Relaxed crystal structures

Hf2Te (P4/nmm), relaxed in r2SCAN:
{"group": "P4/nmm", "origin": 2, "cell": {"a": 3.79, "c": 10.608}, "sites": [["Hf", "2c", 0.25, 0.25, 0.0604], ["Hf", "2c", 0.25, 0.25, 0.7742], ["Te", "2c", 0.25, 0.25, 0.3487]]}

Hf2Te (C2/m), relaxed in r2SCAN:
{"group": "C2/m", "cell": {"a": 24.588, "b": 3.789, "c": 20.403, "beta": 123.75}, "sites": [["Hf", "4i", 0.0467, 0, 0.0916], ["Hf", "4i", 0.1921, 0, 0.1412], ["Hf", "4i", 0.0986, 0, 0.2986], ["Hf", "4i", 0.2411, 0, 0.3515], ["Hf", "4i", 0.1506, 0, 0.5112], ["Hf", "4i", 0.2936, 0, 0.5648], ["Hf", "4i", 0.2028, 0, 0.7259], ["Hf", "4i", 0.3448, 0, 0.7763], ["Hf", "4i", 0.2479, 0, 0.9308], ["Hf", "4i", 0.4153, 0, 0.9907], ["Te", "4i", 0.3371, 0, 0.1951], ["Te", "4i", 0.3849, 0, 0.4057], ["Te", "4i", 0.4375, 0, 0.618], ["Te", "4i", 0.4911, 0, 0.8289], ["Te", "4i", 0.1511, 0, 0.9671]]}

Hf2Te (C2/m), relaxed in PBEsol:
{"group": "C2/m", "cell": {"a": 24.195, "b": 3.738, "c": 20.156, "beta": 123.79}, "sites": [["Hf", "4i", 0.0456, 0, 0.0925], ["Hf", "4i", 0.1936, 0, 0.1424], ["Hf", "4i", 0.0973, 0, 0.2986], ["Hf", "4i", 0.2417, 0, 0.3517], ["Hf", "4i", 0.1493, 0, 0.5107], ["Hf", "4i", 0.2943, 0, 0.5651], ["Hf", "4i", 0.2012, 0, 0.7252], ["Hf", "4i", 0.3458, 0, 0.7765], ["Hf", "4i", 0.2469, 0, 0.9288], ["Hf", "4i", 0.4158, 0, 0.9901], ["Te", "4i", 0.3407, 0, 0.1967], ["Te", "4i", 0.3877, 0, 0.4067], ["Te", "4i", 0.4405, 0, 0.6188], ["Te", "4i", 0.4945, 0, 0.8291], ["Te", "4i", 0.1507, 0, 0.9669]]}

Hf2Te (C2/m), relaxed in r2SCAN:
{"group": "C2/m", "cell": {"a": 24.294, "b": 3.788, "c": 31.502, "beta": 118.13}, "sites": [["Hf", "4i", 0.0375, 0, 0.0567], ["Hf", "4i", 0.1799, 0, 0.0874], ["Hf", "4i", 0.0698, 0, 0.1828], ["Hf", "4i", 0.2094, 0, 0.2154], ["Hf", "4i", 0.1015, 0, 0.3119], ["Hf", "4i", 0.2414, 0, 0.3453], ["Hf", "4i", 0.1325, 0, 0.4414], ["Hf", "4i", 0.2722, 0, 0.4748], ["Hf", "4i", 0.1632, 0, 0.5706], ["Hf", "4i", 0.303, 0, 0.6043], ["Hf", "4i", 0.1944, 0, 0.7003], ["Hf", "4i", 0.3344, 0, 0.734], ["Hf", "4i", 0.2262, 0, 0.8314], ["Hf", "4i", 0.3653, 0, 0.8626], ["Hf", "4i", 0.253, 0, 0.9567], ["Hf", "4i", 0.4176, 0, 0.9939], ["Te", "4i", 0.3216, 0, 0.1202], ["Te", "4i", 0.3499, 0, 0.2492], ["Te", "4i", 0.3821, 0, 0.3793], ["Te", "4i", 0.4132, 0, 0.5089], ["Te", "4i", 0.4437, 0, 0.638], ["Te", "4i", 0.4753, 0, 0.7669], ["Te", "4i", 0.5087, 0, 0.8951], ["Te", "4i", 0.1545, 0, 0.9813]]}

Hf2Te (C2/m), relaxed in r2SCAN:
{"group": "C2/m", "cell": {"a": 24.475, "b": 3.789, "c": 27.762, "beta": 119.52}, "sites": [["Hf", "4i", 0.0406, 0, 0.0646], ["Hf", "4i", 0.1827, 0, 0.0995], ["Hf", "4i", 0.0772, 0, 0.2096], ["Hf", "4i", 0.2167, 0, 0.247], ["Hf", "4i", 0.1133, 0, 0.3582], ["Hf", "4i", 0.2531, 0, 0.3964], ["Hf", "4i", 0.149, 0, 0.507], ["Hf", "4i", 0.2889, 0, 0.5454], ["Hf", "4i", 0.1847, 0, 0.6562], ["Hf", "4i", 0.3248, 0, 0.6948], ["Hf", "4i", 0.2211, 0, 0.8068], ["Hf", "4i", 0.3603, 0, 0.8427], ["Hf", "4i", 0.2525, 0, 0.9509], ["Hf", "4i", 0.4157, 0, 0.9933], ["Te", "4i", 0.3245, 0, 0.1376], ["Te", "4i", 0.3575, 0, 0.2858], ["Te", "4i", 0.394, 0, 0.4352], ["Te", "4i", 0.4299, 0, 0.5841], ["Te", "4i", 0.4658, 0, 0.7325], ["Te", "4i", 0.5036, 0, 0.8801], ["Te", "4i", 0.1537, 0, 0.977]]}

Hf2Te (C2/m), relaxed in r2SCAN:
{"group": "C2/m", "cell": {"a": 24.511, "b": 3.79, "c": 24.066, "beta": 121.26}, "sites": [["Hf", "4i", 0.0429, 0, 0.0757], ["Hf", "4i", 0.1861, 0, 0.1167], ["Hf", "4i", 0.0858, 0, 0.2464], ["Hf", "4i", 0.2265, 0, 0.29], ["Hf", "4i", 0.1285, 0, 0.4212], ["Hf", "4i", 0.2695, 0, 0.4656], ["Hf", "4i", 0.1709, 0, 0.5966], ["Hf", "4i", 0.3121, 0, 0.6412], ["Hf", "4i", 0.2138, 0, 0.7735], ["Hf", "4i", 0.354, 0, 0.8154], ["Hf", "4i", 0.2508, 0, 0.9428], ["Hf", "4i", 0.4156, 0, 0.9921], ["Te", "4i", 0.3292, 0, 0.161], ["Te", "4i", 0.3685, 0, 0.3351], ["Te", "4i", 0.4116, 0, 0.5105], ["Te", "4i", 0.4543, 0, 0.6853], ["Te", "4i", 0.4985, 0, 0.8589], ["Te", "4i", 0.1525, 0, 0.9729]]}

Hf2Bi (P4/nmm), relaxed in r2SCAN:
{"group": "P4/nmm", "origin": 2, "cell": {"a": 3.836, "c": 10.142}, "sites": [["Hf", "2c", 0.25, 0.25, 0.0672], ["Hf", "2c", 0.25, 0.25, 0.7628], ["Bi", "2c", 0.25, 0.25, 0.3752]]}

Hf2Po (C2/m), relaxed in r2SCAN:
{"group": "C2/m", "cell": {"a": 24.876, "b": 3.832, "c": 24.294, "beta": 121.09}, "sites": [["Hf", "4i", 0.0417, 0, 0.0753], ["Hf", "4i", 0.1846, 0, 0.1167], ["Hf", "4i", 0.0893, 0, 0.2485], ["Hf", "4i", 0.2261, 0, 0.2901], ["Hf", "4i", 0.1317, 0, 0.4229], ["Hf", "4i", 0.2695, 0, 0.4655], ["Hf", "4i", 0.1743, 0, 0.5979], ["Hf", "4i", 0.3122, 0, 0.6407], ["Hf", "4i", 0.2184, 0, 0.7745], ["Hf", "4i", 0.3553, 0, 0.8152], ["Hf", "4i", 0.2534, 0, 0.9434], ["Hf", "4i", 0.417, 0, 0.9895], ["Po", "4i", 0.3308, 0, 0.1622], ["Po", "4i", 0.3709, 0, 0.3354], ["Po", "4i", 0.4145, 0, 0.5107], ["Po", "4i", 0.4574, 0, 0.6851], ["Po", "4i", 0.5016, 0, 0.857], ["Po", "4i", 0.1487, 0, 0.9684]]}

Hf2Te (C2/m), no spin, relaxed in r2SCAN:
{"group": "C2/m", "cell": {"a": 15.263, "b": 3.787, "c": 10.031, "beta": 88.84}, "sites": [["Hf", "4i", 0.0778, 0, 0.4083], ["Hf", "4i", 0.2116, 0, 0.1223], ["Hf", "4i", 0.2691, 0, 0.6106], ["Hf", "4i", 0.4001, 0, 0.3634], ["Te", "4i", 0.1454, 0, 0.8537], ["Te", "4i", 0.4284, 0, 0.8137]]}

Hf2Te (C2/m), relaxed in r2SCAN:
{"group": "C2/m", "cell": {"a": 24.74, "b": 3.787, "c": 22.751, "beta": 110.57}, "sites": [["Hf", "4i", 0.0635, 0, 0.0183], ["Hf", "4i", 0.2022, 0, 0.0147], ["Hf", "4i", 0.2482, 0, 0.1885], ["Hf", "4i", 0.1251, 0, 0.1883], ["Hf", "4i", 0.3044, 0, 0.367], ["Hf", "4i", 0.1813, 0, 0.3662], ["Hf", "4i", 0.3608, 0, 0.5448], ["Hf", "4i", 0.2379, 0, 0.5443], ["Hf", "4i", 0.4179, 0, 0.723], ["Hf", "4i", 0.2949, 0, 0.7227], ["Hf", "4i", 0.4761, 0, 0.9028], ["Hf", "4i", 0.3477, 0, 0.8985], ["Te", "4i", 0.0019, 0, 0.1884], ["Te", "4i", 0.0575, 0, 0.3662], ["Te", "4i", 0.1138, 0, 0.5436], ["Te", "4i", 0.1701, 0, 0.7204], ["Te", "4i", 0.2222, 0, 0.8963], ["Te", "4i", 0.3899, 0, 0.0488]]}
